Relaxed surfaces of Si9Cu56Au12 (R-3)

Miller indices refer to the conventional cell with roughly a = 7.6 Å, c = 58.5 Å. A slab's termination, or an adsorbate's site, needn't be the most stable one. Unless it was free, the lattice is the bulk crystal's, which may come from another functional.

A (0001) slab (12 Au, 56 Cu and 9 Si atoms), relaxed in RPBE:
77
Lattice="7.7789 0 0 -3.8895 6.7367 0 0 0 31.6515" pbc="T T F"
Au 3.964 3.884 6.977
Au 3.964 0.974 7.156
Au -1.327 2.346 7.202
Au 1.475 2.343 7.203
Au -1.405 5.311 7.193
Au 1.555 5.311 7.194
Cu -3.815 6.68 7.317
Cu 0.074 1.521 9.406
Cu 0.075 6.027 9.41
Cu 2.683 1.555 9.493
Cu 5.246 1.555 9.492
Cu -1.206 3.808 9.488
Cu 1.356 3.808 9.488
Cu -2.552 6.043 9.492
Cu 2.702 6.043 9.493
Cu 3.965 3.76 9.564
Si 0.076 0.052 11.539
Si 0.076 4.537 11.539
Cu 2.677 0.033 11.579
Cu 5.252 0.033 11.579
Cu -1.212 2.278 11.579
Cu 1.363 2.279 11.579
Si 3.966 2.28 11.568
Cu -2.51 4.536 11.613
Cu 2.661 4.536 11.613
Cu 0.077 1.508 13.69
Cu 2.696 1.552 13.686
Cu 5.236 1.552 13.684
Cu -1.191 3.796 13.689
Cu 1.344 3.796 13.691
Cu 3.966 3.75 13.701
Cu -2.544 6.047 13.692
Cu 0.076 5.995 13.687
Cu 2.697 6.047 13.693
Si 0.077 0.041 15.804
Cu 2.671 0.043 15.802
Cu 5.262 0.041 15.803
Cu -1.219 2.286 15.804
Cu 1.374 2.287 15.806
Si 3.969 2.283 15.809
Cu -2.515 4.532 15.804
Si 0.079 4.528 15.8
Cu 2.668 4.532 15.807
Cu 1.345 0.775 17.916
Cu 3.971 0.821 17.918
Cu 6.586 0.775 17.918
Cu 2.7 3.019 17.922
Cu 5.238 3.017 17.919
Cu 0.079 3.066 17.924
Cu -1.19 5.264 17.908
Cu 1.349 5.265 17.923
Cu 3.965 5.314 17.917
Cu 5.275 0.046 20.029
Cu 2.672 0.051 19.995
Cu -1.216 2.276 20.03
Cu 1.386 2.292 20.029
Cu -2.522 4.529 19.996
Si 0.083 4.529 20.04
Cu 2.674 4.522 20.029
Si 0.068 0.047 20.069
Si 3.963 2.29 20.069
Cu -1.198 5.271 22.045
Cu 1.346 0.768 22.116
Cu 3.954 0.817 22.121
Cu 5.236 3.036 22.12
Cu 0.071 3.059 22.116
Cu 1.352 5.278 22.116
Cu 3.973 5.319 22.117
Cu 6.576 0.783 22.202
Cu 2.674 3.036 22.199
Cu -3.726 6.731 24.292
Au 2.553 1.395 24.414
Au -1.215 2.409 24.406
Au 4.034 3.959 24.415
Au 1.274 6.719 24.405
Au 1.216 3.879 24.452
Au -1.305 5.333 24.631

A (0001) slab with H added as an adsorbate (12 Au, 56 Cu, 1 H and 9 Si atoms), relaxed in RPBE with the first 43 atoms held:
78
Lattice="7.7789 0 0 -3.8895 6.7367 0 0 0 31.6515" pbc="T T F"
Au 3.964 3.884 5.727
Au 3.964 0.974 5.906
Au -1.405 5.311 5.943
Au 1.555 5.311 5.944
Au -1.327 2.346 5.952
Au 1.475 2.343 5.953
Cu -3.815 6.68 6.067
Cu 0.074 1.521 8.156
Cu 2.683 1.555 8.243
Cu 5.246 1.555 8.242
Cu -1.206 3.808 8.238
Cu 1.356 3.808 8.238
Cu -2.552 6.043 8.242
Cu 0.075 6.027 8.16
Cu 2.702 6.043 8.243
Cu 3.965 3.76 8.314
Cu 2.677 0.033 10.329
Cu 5.252 0.033 10.329
Si 0.076 0.052 10.289
Cu -1.212 2.278 10.329
Cu 1.363 2.279 10.329
Si 3.966 2.28 10.318
Si 0.076 4.537 10.289
Cu -2.51 4.536 10.363
Cu 2.661 4.536 10.363
Cu 0.077 1.508 12.44
Cu 2.696 1.552 12.436
Cu 5.236 1.552 12.434
Cu -1.191 3.796 12.439
Cu 1.344 3.796 12.441
Cu -2.544 6.047 12.442
Cu 0.076 5.995 12.437
Cu 2.697 6.047 12.443
Cu 3.966 3.75 12.451
Si 0.079 4.528 14.55
Si 0.077 0.041 14.554
Cu 2.671 0.043 14.552
Cu 5.262 0.041 14.553
Cu -1.219 2.286 14.554
Cu 1.374 2.287 14.556
Si 3.969 2.283 14.559
Cu -2.515 4.532 14.554
Cu 2.668 4.532 14.557
Cu -1.186 5.265 16.645
Cu 1.344 0.774 16.655
Cu 3.974 0.825 16.659
Cu 6.59 0.775 16.658
Cu 2.706 3.021 16.657
Cu 5.237 3.017 16.666
Cu 0.078 3.07 16.662
Cu 1.348 5.265 16.669
Cu 3.966 5.317 16.66
Cu 2.679 0.047 18.735
Cu -2.514 4.534 18.739
Si 0.066 0.048 18.783
Cu 5.278 0.05 18.771
Cu -1.214 2.277 18.776
Cu 1.388 2.3 18.754
Si 3.959 2.296 18.8
Si 0.077 4.535 18.773
Cu 2.677 4.52 18.778
Cu 1.347 0.779 20.823
Cu -1.201 5.279 20.818
Cu 1.345 5.288 20.85
Cu 3.953 0.823 20.861
Cu 6.595 0.779 20.946
Cu 2.671 3.025 20.943
Cu 5.239 3.044 20.854
Cu 0.071 3.066 20.851
Cu 3.976 5.326 20.855
Au -1.207 2.411 23.144
Au 4.023 3.911 23.138
Cu -3.696 6.722 23.075
Au 1.316 6.725 23.139
Au 2.544 1.431 23.177
Au 1.194 3.909 23.19
Au -1.284 5.274 23.483
H 1.699 0.019 24.123

A (0001) slab with H added as an adsorbate (12 Au, 56 Cu, 1 H and 9 Si atoms), relaxed in RPBE with the first 43 atoms held:
78
Lattice="7.7789 0 0 -3.8895 6.7367 0 0 0 31.6515" pbc="T T F"
Au 3.964 3.884 5.727
Au 3.964 0.974 5.906
Au -1.405 5.311 5.943
Au 1.555 5.311 5.944
Au -1.327 2.346 5.952
Au 1.475 2.343 5.953
Cu -3.815 6.68 6.067
Cu 0.074 1.521 8.156
Cu 2.683 1.555 8.243
Cu 5.246 1.555 8.242
Cu -1.206 3.808 8.238
Cu 1.356 3.808 8.238
Cu -2.552 6.043 8.242
Cu 0.075 6.027 8.16
Cu 2.702 6.043 8.243
Cu 3.965 3.76 8.314
Cu 2.677 0.033 10.329
Cu 5.252 0.033 10.329
Si 0.076 0.052 10.289
Cu -1.212 2.278 10.329
Cu 1.363 2.279 10.329
Si 3.966 2.28 10.318
Si 0.076 4.537 10.289
Cu -2.51 4.536 10.363
Cu 2.661 4.536 10.363
Cu 0.077 1.508 12.44
Cu 2.696 1.552 12.436
Cu 5.236 1.552 12.434
Cu -1.191 3.796 12.439
Cu 1.344 3.796 12.441
Cu -2.544 6.047 12.442
Cu 0.076 5.995 12.437
Cu 2.697 6.047 12.443
Cu 3.966 3.75 12.451
Si 0.079 4.528 14.55
Si 0.077 0.041 14.554
Cu 2.671 0.043 14.552
Cu 5.262 0.041 14.553
Cu -1.219 2.286 14.554
Cu 1.374 2.287 14.556
Si 3.969 2.283 14.559
Cu -2.515 4.532 14.554
Cu 2.668 4.532 14.557
Cu 1.344 0.776 16.658
Cu 3.969 0.826 16.657
Cu 6.591 0.774 16.654
Cu 2.703 3.019 16.672
Cu 5.233 3.018 16.659
Cu 0.079 3.071 16.66
Cu -1.189 5.264 16.654
Cu 1.345 5.264 16.661
Cu 3.965 5.317 16.659
Cu 2.672 0.062 18.741
Cu -2.529 4.528 18.742
Si 0.074 0.047 18.786
Cu 5.271 0.049 18.757
Cu -1.217 2.284 18.757
Cu 1.38 2.294 18.775
Si 3.968 2.291 18.81
Si 0.089 4.529 18.769
Cu 2.67 4.53 18.776
Cu -1.193 5.272 20.762
Cu 1.339 0.768 20.866
Cu 3.976 0.808 20.87
Cu 6.579 0.788 20.905
Cu 2.685 3.035 20.925
Cu 5.258 3.029 20.873
Cu 0.067 3.058 20.863
Cu 1.355 5.289 20.862
Cu 3.974 5.333 20.866
Au 2.584 1.393 23.141
Au 4.057 3.95 23.148
Cu -3.712 6.733 23.095
Au -1.193 2.427 23.2
Au 1.252 3.864 23.178
Au 1.277 6.7 23.2
Au -1.276 5.323 23.327
H 6.64 0.768 24.098

A (0001) slab with H added as an adsorbate (12 Au, 56 Cu, 1 H and 9 Si atoms), relaxed in RPBE with the first 43 atoms held:
78
Lattice="7.7789 0 0 -3.8895 6.7367 0 0 0 31.6515" pbc="T T F"
Au 3.964 3.884 5.727
Au 3.964 0.974 5.906
Au -1.405 5.311 5.943
Au 1.555 5.311 5.944
Au -1.327 2.346 5.952
Au 1.475 2.343 5.953
Cu -3.815 6.68 6.067
Cu 0.074 1.521 8.156
Cu 2.683 1.555 8.243
Cu 5.246 1.555 8.242
Cu -1.206 3.808 8.238
Cu 1.356 3.808 8.238
Cu -2.552 6.043 8.242
Cu 0.075 6.027 8.16
Cu 2.702 6.043 8.243
Cu 3.965 3.76 8.314
Cu 2.677 0.033 10.329
Cu 5.252 0.033 10.329
Si 0.076 0.052 10.289
Cu -1.212 2.278 10.329
Cu 1.363 2.279 10.329
Si 3.966 2.28 10.318
Si 0.076 4.537 10.289
Cu -2.51 4.536 10.363
Cu 2.661 4.536 10.363
Cu 0.077 1.508 12.44
Cu 2.696 1.552 12.436
Cu 5.236 1.552 12.434
Cu -1.191 3.796 12.439
Cu 1.344 3.796 12.441
Cu -2.544 6.047 12.442
Cu 0.076 5.995 12.437
Cu 2.697 6.047 12.443
Cu 3.966 3.75 12.451
Si 0.079 4.528 14.55
Si 0.077 0.041 14.554
Cu 2.671 0.043 14.552
Cu 5.262 0.041 14.553
Cu -1.219 2.286 14.554
Cu 1.374 2.287 14.556
Si 3.969 2.283 14.559
Cu -2.515 4.532 14.554
Cu 2.668 4.532 14.557
Cu 1.342 0.771 16.646
Cu -1.186 5.259 16.642
Cu 3.975 0.821 16.653
Cu 6.591 0.77 16.669
Cu 2.706 3.017 16.654
Cu 5.235 3.013 16.666
Cu 0.078 3.067 16.664
Cu 1.348 5.263 16.67
Cu 3.967 5.315 16.666
Cu 2.675 0.042 18.718
Cu 1.385 2.284 18.75
Cu -2.519 4.524 18.741
Si 0.081 0.046 18.803
Cu 5.268 0.046 18.785
Cu -1.213 2.271 18.778
Si 3.961 2.281 18.783
Si 0.088 4.53 18.778
Cu 2.673 4.51 18.778
Cu -1.197 5.268 20.779
Cu 1.376 0.772 20.865
Cu 3.927 0.811 20.886
Cu 6.588 0.776 20.935
Cu 0.08 3.047 20.851
Cu 2.671 2.995 20.94
Cu 5.229 3.017 20.853
Cu 1.353 5.266 20.862
Cu 3.976 5.311 20.854
Cu -3.707 6.708 23.027
Au -1.204 2.39 23.137
Au 4.049 3.95 23.139
Au 1.314 6.697 23.141
Au 1.221 3.875 23.189
Au 2.544 1.384 23.261
Au -1.278 5.307 23.359
H 2.462 1.395 24.88

A (0001) slab with O added as an adsorbate (12 Au, 56 Cu, 1 O and 9 Si atoms), relaxed in RPBE with the first 43 atoms held:
78
Lattice="7.7789 0 0 -3.8895 6.7367 0 0 0 31.6515" pbc="T T F"
Au 3.964 3.884 5.727
Au 3.964 0.974 5.906
Au -1.405 5.311 5.943
Au 1.555 5.311 5.944
Au -1.327 2.346 5.952
Au 1.475 2.343 5.953
Cu -3.815 6.68 6.067
Cu 0.074 1.521 8.156
Cu 2.683 1.555 8.243
Cu 5.246 1.555 8.242
Cu -1.206 3.808 8.238
Cu 1.356 3.808 8.238
Cu -2.552 6.043 8.242
Cu 0.075 6.027 8.16
Cu 2.702 6.043 8.243
Cu 3.965 3.76 8.314
Cu 2.677 0.033 10.329
Cu 5.252 0.033 10.329
Si 0.076 0.052 10.289
Cu -1.212 2.278 10.329
Cu 1.363 2.279 10.329
Si 3.966 2.28 10.318
Si 0.076 4.537 10.289
Cu -2.51 4.536 10.363
Cu 2.661 4.536 10.363
Cu 0.077 1.508 12.44
Cu 2.696 1.552 12.436
Cu 5.236 1.552 12.434
Cu -1.191 3.796 12.439
Cu 1.344 3.796 12.441
Cu -2.544 6.047 12.442
Cu 0.076 5.995 12.437
Cu 2.697 6.047 12.443
Cu 3.966 3.75 12.451
Si 0.079 4.528 14.55
Si 0.077 0.041 14.554
Cu 2.671 0.043 14.552
Cu 5.262 0.041 14.553
Cu -1.219 2.286 14.554
Cu 1.374 2.287 14.556
Si 3.969 2.283 14.559
Cu -2.515 4.532 14.554
Cu 2.668 4.532 14.557
Cu -1.187 5.261 16.639
Cu 1.343 0.776 16.656
Cu 3.974 0.822 16.658
Cu 6.588 0.774 16.661
Cu 2.703 3.016 16.678
Cu 5.237 3.013 16.659
Cu 0.08 3.064 16.667
Cu 1.35 5.264 16.665
Cu 3.963 5.315 16.657
Cu 2.673 0.064 18.718
Cu -2.535 4.519 18.719
Si 0.099 4.522 18.739
Si 0.073 0.044 18.798
Cu 5.277 0.047 18.774
Cu -1.217 2.275 18.776
Cu 1.378 2.286 18.787
Si 3.971 2.284 18.826
Cu 2.673 4.53 18.786
Cu -1.169 5.251 20.69
Cu 1.353 0.748 20.873
Cu 3.975 0.789 20.877
Cu 6.587 0.778 20.947
Cu 0.075 3.044 20.875
Cu 2.692 3.026 20.91
Cu 5.27 3.031 20.881
Cu 1.365 5.284 20.872
Cu 3.994 5.325 20.873
Au 2.597 1.419 23.147
Cu -3.625 6.68 23.144
Au -1.229 2.519 23.222
Au 1.266 3.857 23.172
Au 4.043 3.923 23.151
Au -1.289 5.334 23.215
Au 1.186 6.69 23.205
O 6.794 0.669 24.356

A (0001) slab with O added as an adsorbate (12 Au, 56 Cu, 1 O and 9 Si atoms), relaxed in RPBE with the first 43 atoms held:
78
Lattice="7.7789 0 0 -3.8895 6.7367 0 0 0 31.6515" pbc="T T F"
Au 3.964 3.884 5.727
Au 3.964 0.974 5.906
Au -1.405 5.311 5.943
Au 1.555 5.311 5.944
Au -1.327 2.346 5.952
Au 1.475 2.343 5.953
Cu -3.815 6.68 6.067
Cu 0.074 1.521 8.156
Cu 2.683 1.555 8.243
Cu 5.246 1.555 8.242
Cu -1.206 3.808 8.238
Cu 1.356 3.808 8.238
Cu -2.552 6.043 8.242
Cu 0.075 6.027 8.16
Cu 2.702 6.043 8.243
Cu 3.965 3.76 8.314
Cu 2.677 0.033 10.329
Cu 5.252 0.033 10.329
Si 0.076 0.052 10.289
Cu -1.212 2.278 10.329
Cu 1.363 2.279 10.329
Si 3.966 2.28 10.318
Si 0.076 4.537 10.289
Cu -2.51 4.536 10.363
Cu 2.661 4.536 10.363
Cu 0.077 1.508 12.44
Cu 2.696 1.552 12.436
Cu 5.236 1.552 12.434
Cu -1.191 3.796 12.439
Cu 1.344 3.796 12.441
Cu -2.544 6.047 12.442
Cu 0.076 5.995 12.437
Cu 2.697 6.047 12.443
Cu 3.966 3.75 12.451
Si 0.079 4.528 14.55
Si 0.077 0.041 14.554
Cu 2.671 0.043 14.552
Cu 5.262 0.041 14.553
Cu -1.219 2.286 14.554
Cu 1.374 2.287 14.556
Si 3.969 2.283 14.559
Cu -2.515 4.532 14.554
Cu 2.668 4.532 14.557
Cu -1.19 5.259 16.646
Cu 1.339 0.771 16.654
Cu 3.967 0.819 16.656
Cu 6.586 0.772 16.665
Cu 2.703 3.014 16.663
Cu 5.237 3.009 16.659
Cu 0.081 3.064 16.668
Cu 1.343 5.267 16.66
Cu 3.967 5.309 16.656
Cu 2.665 0.043 18.729
Cu -2.533 4.51 18.734
Si 0.061 0.03 18.79
Cu 5.259 0.061 18.772
Cu -1.199 2.272 18.778
Cu 1.384 2.282 18.768
Si 3.967 2.294 18.794
Si 0.083 4.531 18.767
Cu 2.664 4.523 18.757
Cu 1.306 0.737 20.838
Cu -1.207 5.259 20.757
Cu 1.344 5.305 20.829
Cu 3.904 0.844 20.856
Cu 6.574 0.77 20.948
Cu 2.664 3.025 20.912
Cu 5.293 2.999 20.864
Cu 0.092 3.056 20.876
Cu 3.956 5.279 20.866
Au 5.028 0.114 23.108
Au 4.149 3.734 23.117
Au 1.385 4.059 23.144
Cu 3.939 6.412 23.138
Au 2.425 1.371 23.16
Au -1.112 2.429 23.229
Au -1.252 5.27 23.325
O 0.347 1.163 24.223

A (0001) slab with O added as an adsorbate (12 Au, 56 Cu, 1 O and 9 Si atoms), relaxed in RPBE with the first 43 atoms held:
78
Lattice="7.7789 0 0 -3.8895 6.7367 0 0 0 31.6515" pbc="T T F"
Au 3.964 3.884 5.727
Au 3.964 0.974 5.906
Au -1.405 5.311 5.943
Au 1.555 5.311 5.944
Au -1.327 2.346 5.952
Au 1.475 2.343 5.953
Cu -3.815 6.68 6.067
Cu 0.074 1.521 8.156
Cu 2.683 1.555 8.243
Cu 5.246 1.555 8.242
Cu -1.206 3.808 8.238
Cu 1.356 3.808 8.238
Cu -2.552 6.043 8.242
Cu 0.075 6.027 8.16
Cu 2.702 6.043 8.243
Cu 3.965 3.76 8.314
Cu 2.677 0.033 10.329
Cu 5.252 0.033 10.329
Si 0.076 0.052 10.289
Cu -1.212 2.278 10.329
Cu 1.363 2.279 10.329
Si 3.966 2.28 10.318
Si 0.076 4.537 10.289
Cu -2.51 4.536 10.363
Cu 2.661 4.536 10.363
Cu 0.077 1.508 12.44
Cu 2.696 1.552 12.436
Cu 5.236 1.552 12.434
Cu -1.191 3.796 12.439
Cu 1.344 3.796 12.441
Cu -2.544 6.047 12.442
Cu 0.076 5.995 12.437
Cu 2.697 6.047 12.443
Cu 3.966 3.75 12.451
Si 0.079 4.528 14.55
Si 0.077 0.041 14.554
Cu 2.671 0.043 14.552
Cu 5.262 0.041 14.553
Cu -1.219 2.286 14.554
Cu 1.374 2.287 14.556
Si 3.969 2.283 14.559
Cu -2.515 4.532 14.554
Cu 2.668 4.532 14.557
Cu 1.341 0.769 16.662
Cu 3.964 0.818 16.651
Cu 6.585 0.773 16.668
Cu 2.695 3.014 16.666
Cu 5.229 3.018 16.662
Cu 0.074 3.066 16.661
Cu -1.195 5.264 16.661
Cu 1.339 5.263 16.658
Cu 3.962 5.311 16.65
Si 0.079 0.014 18.783
Cu 2.678 0.045 18.765
Cu 5.248 0.044 18.761
Cu -1.215 2.288 18.766
Cu 1.351 2.275 18.77
Si 3.969 2.263 18.765
Cu -2.535 4.535 18.761
Si 0.076 4.515 18.779
Cu 2.675 4.526 18.751
Cu 6.599 0.743 20.838
Cu 2.686 2.979 20.83
Cu 5.242 3.002 20.825
Cu -1.203 5.228 20.823
Cu 1.353 5.23 20.819
Cu 1.34 0.739 20.866
Cu 3.961 0.782 20.914
Cu 0.077 3.01 20.94
Cu 3.951 5.29 20.927
Cu -0.013 0.04 23.112
Au 2.579 1.498 23.141
Au 5.392 1.533 23.076
Au 2.555 4.443 23.098
Au -2.427 4.466 23.109
Au 0.083 5.805 23.148
Au -0.035 3.09 23.642
O 0.776 1.239 24.35
